Relaxed point defects in ZnP2 (P43212)

Each is one defect in a periodic cell, named by the atoms that it adds and removes. Nearby atoms may have rearranged, and its site needn't be the most stable one. Unless it was free, the lattice is the bulk crystal's, which may come from another functional.

P in place of one Zn atom (P65Zn31, charge +2, atomic moments summing to 0.6 μB), loosely relaxed in r2SCAN:
96
Lattice="10.1175 0 0 0 10.1175 0 0 0 18.4331" pbc="T T T"
Zn 3.233 0.766 0.923
Zn 8.194 0.822 0.855
Zn 3.188 5.814 0.933
Zn 8.236 5.882 0.937
P 1.439 4.121 1.074
P 6.529 4.165 1.097
P 1.555 9.214 1.087
P 6.575 9.211 1.089
P 10.014 0.017 2.236
P 2.31 2.544 2.318
P 7.429 2.57 2.255
P 10.018 5.059 2.317
P 2.426 7.637 2.291
P 7.531 7.694 2.309
P 4.954 10.068 2.328
P 4.891 4.972 2.357
P 9.078 3.467 3.435
P 4.074 8.479 3.504
P 9.161 8.578 3.546
P 0.595 1.742 3.628
P 4.005 3.399 3.58
Zn 5.728 1.72 3.7
Zn 0.705 6.843 3.705
Zn 5.769 6.796 3.683
Zn 8.406 4.315 5.587
Zn 3.32 4.381 5.593
Zn 3.429 9.308 5.588
Zn 8.398 9.454 5.583
P 6.69 0.99 5.707
P 1.624 6.046 5.71
P 6.708 6.026 5.683
P 1.778 0.92 5.826
P 0.09 0.109 6.92
P 5.146 0.076 6.925
P 7.558 2.592 6.949
P 0.066 5.131 6.907
P 5.138 5.144 6.898
P 7.578 7.665 6.91
P 2.513 2.631 6.971
P 2.499 7.642 6.96
P 0.922 3.515 8.148
P 6.001 3.527 8.133
P 0.932 8.575 8.134
P 6.019 8.561 8.127
Zn 4.331 1.822 8.329
Zn 9.344 1.83 8.326
Zn 4.312 6.876 8.308
Zn 9.346 6.883 8.289
Zn 1.84 4.281 10.177
Zn 6.896 4.28 10.172
Zn 1.831 9.338 10.169
Zn 6.899 9.328 10.169
P 3.52 0.912 10.321
P 8.581 0.906 10.328
P 3.529 5.97 10.32
P 8.586 5.975 10.312
P 5.145 0.041 11.54
P 2.612 2.482 11.512
P 7.668 2.48 11.511
P 0.088 5.104 11.542
P 5.148 5.103 11.549
P 2.612 7.541 11.507
P 7.674 7.538 11.51
P 0.089 0.044 11.551
P 0.987 1.619 12.738
P 6.039 1.612 12.733
P 0.986 6.677 12.732
P 6.045 6.679 12.734
Zn 4.354 3.31 12.893
Zn 9.412 3.312 12.89
Zn 4.351 8.371 12.894
Zn 9.412 8.368 12.895
Zn 1.743 0.702 14.756
Zn 6.78 0.703 14.758
Zn 1.735 5.768 14.755
Zn 6.791 5.77 14.754
P 3.426 4.075 14.916
P 8.483 4.082 14.908
P 3.434 9.129 14.935
P 8.476 9.128 14.916
P 2.558 2.456 16.147
P 7.605 2.463 16.129
P 4.991 4.984 16.109
P 10.046 4.988 16.107
P 4.99 10.038 16.14
P 10.046 10.037 16.099
P 2.554 7.51 16.164
P 7.608 7.51 16.15
P 9.172 1.545 17.311
P 9.172 6.599 17.348
P 4.125 1.565 17.355
Zn 0.737 3.219 17.44
P 4.115 6.585 17.358
Zn 5.824 3.248 17.474
Zn 0.74 8.295 17.473
Zn 5.815 8.277 17.494
